Relaxed structures from a DFT study of the recoil ejection of S from the surface of a monolayer of WS2

They can include metastable forms, forms that only their symmetry keeps from distorting, and reference structures, such as a clean host or a free molecule. Many lattices were held, and may come from another functional. Learned potentials proposed many of the starting structures, and made any amorphous part.

A slab (32 S and 16 W atoms), relaxed in r2SCAN:
48
Lattice="12.6823 0 0 -6.3412 10.9832 0 0 0 17.1" pbc="T T F"
S 1.586 0.916 2.009
S 4.759 0.917 2.012
S 7.929 0.917 2.014
S 11.097 0.916 2.012
S 0.001 3.664 2.012
S 3.172 3.664 2.012
S 6.343 3.663 2.014
S 9.513 3.663 2.014
S -1.583 6.409 2.014
S 1.587 6.409 2.014
S 4.758 6.409 2.014
S 7.929 6.408 2.014
S -3.168 9.154 2.012
S 0.003 9.155 2.014
S 3.172 9.154 2.014
S 6.342 9.153 2.012
W 0.002 1.832 3.568
W 3.171 1.832 3.567
W 6.343 1.833 3.571
W 9.514 1.833 3.571
W -1.584 4.579 3.571
W 1.587 4.578 3.57
W 4.758 4.578 3.571
W 7.928 4.578 3.572
W -3.169 7.325 3.571
W 0.002 7.324 3.571
W 3.172 7.324 3.571
W 6.343 7.324 3.571
W -4.754 10.07 3.568
W -1.583 10.07 3.57
W 1.587 10.07 3.571
W 4.758 10.069 3.57
S 1.586 0.917 5.124
S 4.756 0.918 5.126
S 7.928 0.918 5.128
S 11.1 0.917 5.126
S 0.002 3.661 5.126
S 3.171 3.661 5.126
S 6.342 3.663 5.128
S 9.514 3.663 5.128
S -1.583 6.409 5.128
S 1.587 6.408 5.128
S 4.758 6.408 5.128
S 7.929 6.409 5.128
S -3.169 9.156 5.126
S 0.002 9.155 5.128
S 3.173 9.155 5.128
S 6.344 9.155 5.126
